Relaxed structures from a DFT study of the aqueous cleavage of the Si-Cl bond of Si(SiH3)3-Cl (a cluster model of silicon after a halogen's etch) by H3PO4; 3 further explicit waters

They can include metastable forms and fragments. Learned potentials proposed many of the starting structures.

The reactants' complex (1 Cl, 18 H, 7 O, 1 P and 4 Si atoms, singlet), relaxed in B3LYP-D4 in a continuum of water:
31
pbc="F F F"
Si -3.49 -1.608 1.357
Si -2.602 -1.862 -0.797
Si -0.795 -3.343 -0.978
Si -2.4 0.166 -1.965
Cl -4.184 -2.851 -1.922
O 0.956 0.256 -0.775
P 0.442 0.01 0.69
O 1.649 -0.508 1.549
O -0.681 -0.954 0.717
O -0.026 1.393 1.284
O 2.826 2.094 -0.869
O 1.626 3.47 1.164
O 3.974 0.498 1.05
H -4.924 -2.009 1.371
H -3.41 -0.192 1.797
H -2.769 -2.462 2.335
H -0.471 -3.945 0.341
H 0.411 -2.665 -1.514
H -1.141 -4.453 -1.909
H -1.425 0.04 -3.08
H -3.726 0.506 -2.55
H -1.981 1.281 -1.082
H 2.467 2.78 -0.258
H 4.592 -0.178 0.73
H 1.669 0.962 -0.891
H 3.1 2.547 -1.681
H 0.621 2.159 1.267
H 1.15 4.308 1.044
H 3.783 1.072 0.272
H 2.574 -0.115 1.36
H 2.187 3.602 1.946

The products' complex (1 Cl, 18 H, 7 O, 1 P and 4 Si atoms, singlet), relaxed in B3LYP-D4 in a continuum of water:
31
pbc="F F F"
Si -1.733 -3.011 1.457
Si -0.198 -1.281 1.067
Si 1.955 -1.818 1.846
Si -0.934 0.753 1.989
Cl -2.682 -1.345 -3.503
O -0.196 1.228 -1.447
P 0.516 -0.151 -1.657
O 0.167 -0.728 -3.062
O 1.99 -0.014 -1.496
O -0.131 -1.147 -0.634
O -2.712 1.203 -1.718
O 1.18 3.413 -0.391
O 3.043 1.769 -0.074
H -3.061 -2.651 0.895
H -1.858 -3.213 2.924
H -1.262 -4.27 0.826
H 2.853 -0.635 1.792
H 2.539 -2.91 1.026
H 1.846 -2.269 3.258
H -1.178 0.525 3.437
H -2.199 1.194 1.346
H 0.093 1.812 1.836
H -1.235 1.243 -1.534
H -0.814 -0.962 -3.233
H 0.566 2.78 -0.826
H -2.854 0.39 -2.269
H -3.138 1.015 -0.866
H 3.084 1.477 0.855
H 1.385 4.086 -1.059
H 2.647 0.986 -0.636
H 2.32 2.53 -0.148

An intermediate (1 Cl, 18 H, 7 O, 1 P and 4 Si atoms, singlet), relaxed in B3LYP-D4 in a continuum of water:
31
pbc="F F F"
Si -3.67 -2.026 1.042
Si -2.014 -1.421 -0.49
Si -0.311 -2.967 -0.914
Si -2.588 0.092 -2.176
Cl -3.343 -3.059 -2.044
O 0.729 0.473 -0.852
P 0.157 0.561 0.595
O 1.177 -0.024 1.613
O -1.111 -0.263 0.637
O -0.181 2.025 0.965
O 3.144 1.374 -1.21
O 1.696 3.413 1.924
O 3.403 1.277 1.531
H -5.017 -1.654 0.537
H -3.476 -1.339 2.352
H -3.645 -3.489 1.296
H -0.715 -4.33 -0.486
H 0.935 -2.621 -0.171
H 0.027 -2.999 -2.36
H -4.062 0.161 -2.351
H -2.115 1.469 -1.85
H -1.972 -0.298 -3.471
H 3.18 2.264 -1.602
H 3.557 1.311 0.557
H 1.662 0.84 -1.02
H 3.674 0.811 -1.799
H 0.576 2.618 1.377
H 1.546 3.651 2.853
H 4.218 0.946 1.94
H 2.093 0.431 1.647
H 2.445 2.773 1.931
